Relaxed point defects in CaLiSb (Pnma)

Each is one defect in a periodic cell, named by the atoms that it adds and removes. Nearby atoms may have rearranged, and its site needn't be the most stable one. Unless it was free, the lattice is the bulk crystal's, which may come from another functional.

One Sb vacancy (Ca32Li32Sb31, charge +3), relaxed in r2SCAN+rVV10:
95
Lattice="7.6234 -9.2358 8.2637 -7.6234 -9.2358 8.2637 7.6234 -9.2358 -8.2637" pbc="T T T"
Ca 7.429 -10.569 -5.901
Sb 9.68 -12.651 -4.965
Li 4.952 -12.718 -4.735
Li 4.969 -8.084 -4.721
Sb 5.593 -10.385 -3.338
Ca 7.686 -12.704 -2.451
Ca 3.884 -12.696 -1.705
Ca 3.846 -8.082 -1.702
Sb 1.744 -15.01 -0.764
Sb 9.369 -15.017 -0.802
Sb 1.741 -10.389 -0.839
Sb 1.741 -5.773 -0.841
Li 6.47 -15.017 -0.618
Li 6.444 -10.429 -0.594
Li 1.036 -17.318 0.412
Li 8.77 -17.318 0.605
Li 1.159 -12.661 0.573
Li 8.797 -12.677 0.59
Li 1.168 -8.081 0.605
Li 1.159 -3.503 0.574
Sb 5.787 -17.318 0.836
Sb 5.897 -12.679 0.8
Sb 5.87 -8.083 0.778
Sb 13.566 -17.319 0.896
Ca 3.853 -19.78 1.606
Ca 3.853 -14.856 1.607
Ca 11.339 -19.634 1.698
Ca 11.341 -15.004 1.7
Ca 3.747 -10.38 1.657
Ca 3.746 -5.785 1.656
Ca 7.591 -19.654 2.426
Ca 7.59 -14.981 2.426
Ca -0.194 -14.831 2.361
Ca -0.08 -10.383 2.456
Ca 7.551 -10.38 2.462
Ca -0.08 -5.779 2.456
Sb 9.67 -21.95 3.327
Sb 9.662 -17.317 3.317
Sb 2.056 -12.749 3.296
Sb 9.668 -12.684 3.327
Sb 2.067 -8.081 3.307
Li 4.991 -21.965 3.535
Li 5.315 -17.319 3.501
Li -2.671 -12.683 3.529
Li 4.99 -12.671 3.536
Li -2.641 -8.082 3.546
Li 4.96 -8.082 3.515
Li 10.268 -19.627 4.723
Li 10.268 -15.007 4.723
Li 2.646 -10.387 4.735
Li 2.646 -5.777 4.736
Li 2.72 -19.768 4.832
Li 2.717 -14.867 4.833
Sb 5.499 -19.591 4.9
Sb -2.03 -15.018 4.923
Sb 5.496 -15.047 4.899
Sb -2.059 -10.393 4.948
Sb 5.557 -10.386 4.946
Sb -2.059 -5.771 4.949
Ca 7.677 -21.935 5.813
Ca 7.717 -17.318 5.83
Ca 0.062 -12.698 5.811
Ca 7.676 -12.702 5.813
Ca 0.072 -8.082 5.782
Ca -0.115 -17.319 6.059
Ca 3.879 -21.99 6.608
Ca -3.74 -12.703 6.558
Ca 3.878 -12.646 6.607
Ca -3.757 -8.082 6.58
Ca 3.88 -8.082 6.595
Ca 3.96 -17.317 6.706
Sb 1.769 -19.59 7.406
Sb 1.767 -15.044 7.407
Sb -5.88 -10.389 7.5
Sb 1.746 -10.382 7.458
Li 6.449 -24.25 7.636
Li -1.154 -10.383 7.644
Li 6.449 -10.387 7.635
Li 6.454 -19.609 7.654
Li -1.18 -14.972 7.67
Li 6.454 -15.028 7.653
Li 1.204 -17.318 8.913
Li 1.175 -12.721 8.854
Sb 5.841 -21.908 9.055
Sb 5.898 -17.319 9.108
Sb -1.725 -12.721 9.062
Sb 5.841 -12.729 9.054
Ca 3.75 -19.609 9.969
Ca 3.749 -15.027 9.969
Ca -0.072 -15.018 10.725
Sb 2.061 -17.317 11.591
Li 2.653 -19.62 13.012
Li 2.653 -15.014 13.012
Sb -2.067 -15.014 13.211
Ca 0.051 -17.319 14.01

One Li vacancy (Ca32Li31Sb32, charge -1), relaxed in r2SCAN+rVV10:
95
Lattice="7.6234 -9.2358 8.2637 -7.6234 -9.2358 8.2637 7.6234 -9.2358 -8.2637" pbc="T T T"
Ca 7.639 -10.238 -5.955
Sb 9.673 -12.687 -4.954
Li 4.978 -8.082 -4.762
Li 4.993 -12.687 -4.742
Sb 5.6 -10.38 -3.354
Ca 7.692 -12.685 -2.468
Ca 3.877 -12.694 -1.686
Ca 3.9 -8.081 -1.697
Sb 1.753 -14.982 -0.8
Sb 9.371 -15.001 -0.822
Sb 1.77 -10.376 -0.809
Sb 1.773 -5.786 -0.81
Li 6.463 -14.999 -0.606
Li 6.468 -10.389 -0.609
Li 8.794 -17.317 0.599
Li 1.164 -12.694 0.601
Li 8.774 -12.7 0.603
Li 1.164 -8.081 0.61
Li 1.164 -3.469 0.601
Sb 5.88 -17.319 0.811
Sb 13.408 -17.318 0.763
Sb 5.862 -12.699 0.816
Sb 5.869 -8.084 0.819
Ca 3.728 -19.598 1.676
Ca 11.369 -19.625 1.676
Ca 3.728 -15.04 1.675
Ca 11.37 -15.012 1.675
Ca 3.751 -10.392 1.695
Ca 3.751 -5.773 1.695
Ca 0.016 -15.161 2.309
Ca 7.557 -19.629 2.449
Ca 7.556 -15.005 2.45
Ca -0.068 -10.394 2.45
Ca 7.558 -10.389 2.463
Ca -0.069 -5.768 2.451
Sb 9.681 -21.929 3.316
Sb 9.667 -17.317 3.322
Sb 2.051 -12.713 3.309
Sb 9.682 -12.707 3.316
Sb 2.054 -8.081 3.33
Sb 2.126 -17.318 3.406
Li 4.967 -21.927 3.528
Li 4.998 -17.319 3.54
Li -2.629 -12.714 3.52
Li 4.968 -12.71 3.528
Li -2.672 -8.082 3.549
Li 5.004 -8.083 3.539
Li 2.657 -19.635 4.75
Li 10.29 -19.621 4.731
Li 10.291 -15.014 4.73
Li 2.651 -10.405 4.733
Li 2.65 -5.757 4.733
Li 2.657 -15 4.75
Sb -2.022 -15.02 4.91
Sb -2.058 -10.394 4.944
Sb 5.57 -10.395 4.943
Sb -2.059 -5.771 4.946
Sb 5.588 -19.633 4.954
Sb 5.587 -15.005 4.954
Ca 7.708 -21.941 5.827
Ca 0.093 -17.318 5.806
Ca 7.698 -17.318 5.824
Ca 0.069 -12.716 5.795
Ca 7.708 -12.696 5.826
Ca 0.049 -8.083 5.822
Ca 3.886 -21.932 6.584
Ca 3.867 -17.317 6.56
Ca -3.746 -12.704 6.577
Ca 3.885 -12.703 6.584
Ca -3.793 -8.082 6.624
Ca 3.862 -8.081 6.557
Sb 1.748 -10.396 7.442
Sb 1.76 -19.63 7.468
Sb 1.759 -15.004 7.469
Sb -5.869 -10.419 7.463
Li 6.431 -24.226 7.646
Li 6.433 -10.411 7.646
Li 6.469 -19.628 7.666
Li -1.156 -15.012 7.655
Li 6.47 -15.009 7.666
Li -1.161 -10.402 7.657
Li 1.163 -17.317 8.882
Li 1.151 -12.698 8.867
Sb 5.871 -21.935 9.079
Sb 5.859 -17.318 9.084
Sb -1.761 -12.702 9.08
Sb 5.87 -12.701 9.079
Ca 3.743 -19.629 9.967
Ca 3.742 -15.008 9.967
Ca -0.066 -15.01 10.727
Sb 2.034 -17.318 11.622
Li 2.634 -19.636 13.025
Li 2.634 -14.999 13.025
Sb -2.054 -15.006 13.207
Ca 0.096 -17.319 14.265

Li in place of one Ca atom (Ca31Li33Sb32, charge -1), relaxed in r2SCAN+rVV10:
96
Lattice="7.6234 -9.2358 8.2637 -7.6234 -9.2358 8.2637 7.6234 -9.2358 -8.2637" pbc="T T T"
Ca 7.551 -10.369 -5.781
Sb 9.672 -12.7 -4.945
Li 4.974 -12.7 -4.742
Li 5.015 -8.082 -4.724
Sb 5.562 -10.392 -3.336
Ca 7.681 -12.684 -2.439
Ca 3.889 -12.679 -1.698
Ca 3.946 -8.082 -1.699
Sb 1.766 -15.008 -0.829
Sb 9.382 -15.013 -0.81
Sb 1.754 -10.386 -0.818
Sb 1.756 -5.778 -0.817
Li 6.535 -10.269 -0.679
Li 6.458 -15.004 -0.609
Li 1.162 -17.317 0.599
Li 8.776 -17.317 0.602
Li 1.156 -12.706 0.6
Li 8.785 -12.695 0.596
Li 1.16 -8.081 0.595
Li 1.156 -3.456 0.601
Sb 5.862 -17.317 0.804
Sb 13.491 -17.316 0.811
Sb 5.865 -12.684 0.794
Sb 5.819 -8.081 0.882
Ca 3.738 -19.621 1.687
Ca 11.375 -19.622 1.701
Ca 3.738 -15.01 1.686
Ca 11.376 -15.009 1.701
Ca 3.739 -10.389 1.676
Ca 3.739 -5.769 1.677
Ca 7.546 -19.631 2.437
Ca 7.547 -15.005 2.437
Ca -0.076 -10.39 2.437
Ca 7.546 -10.383 2.423
Ca -0.077 -5.774 2.438
Ca -0.072 -15.029 2.479
Sb 9.671 -21.935 3.313
Sb 2.053 -17.315 3.306
Sb 9.666 -17.316 3.311
Sb 2.05 -12.697 3.317
Sb 9.673 -12.699 3.315
Sb 2.038 -8.08 3.321
Li 4.972 -21.938 3.52
Li 4.957 -17.316 3.524
Li -2.648 -12.699 3.522
Li 4.972 -12.696 3.52
Li -2.656 -8.082 3.514
Li 4.951 -8.081 3.547
Li 2.605 -19.61 4.74
Li 10.279 -19.618 4.733
Li 2.61 -15.019 4.738
Li 10.28 -15.015 4.734
Li 2.648 -10.389 4.734
Li 2.646 -5.771 4.736
Sb 5.563 -19.626 4.932
Sb -2.058 -15.007 4.929
Sb 5.565 -15.006 4.933
Sb -2.053 -10.387 4.936
Sb 5.571 -10.393 4.947
Sb -2.054 -5.775 4.938
Li 0.162 -17.299 5.55
Ca 7.689 -21.933 5.812
Ca 7.684 -17.316 5.814
Ca 0.058 -12.712 5.823
Ca 7.689 -12.699 5.813
Ca 0.063 -8.08 5.818
Ca 3.872 -21.927 6.58
Ca 3.821 -17.318 6.558
Ca -3.734 -12.721 6.565
Ca 3.874 -12.708 6.58
Ca -3.741 -8.083 6.572
Ca 3.882 -8.083 6.584
Sb 1.765 -19.639 7.444
Sb 1.765 -14.996 7.442
Sb -5.86 -10.392 7.435
Sb 1.758 -10.386 7.451
Li 6.457 -19.626 7.649
Li -1.091 -15.128 7.587
Li 6.474 -24.245 7.664
Li 6.458 -15.008 7.65
Li -1.166 -10.394 7.654
Li 6.473 -10.389 7.665
Li 1.057 -17.317 8.728
Li 1.16 -12.703 8.859
Sb 5.868 -21.936 9.071
Sb 5.857 -17.317 9.058
Sb -1.759 -12.712 9.057
Sb 5.868 -12.696 9.071
Ca 3.73 -19.62 9.929
Ca 3.73 -15.011 9.928
Ca -0.079 -15.017 10.688
Sb 2.047 -17.316 11.562
Li 2.65 -19.623 12.986
Li 2.651 -15.009 12.986
Sb -2.055 -15.005 13.212
Ca 0.07 -17.315 14.065
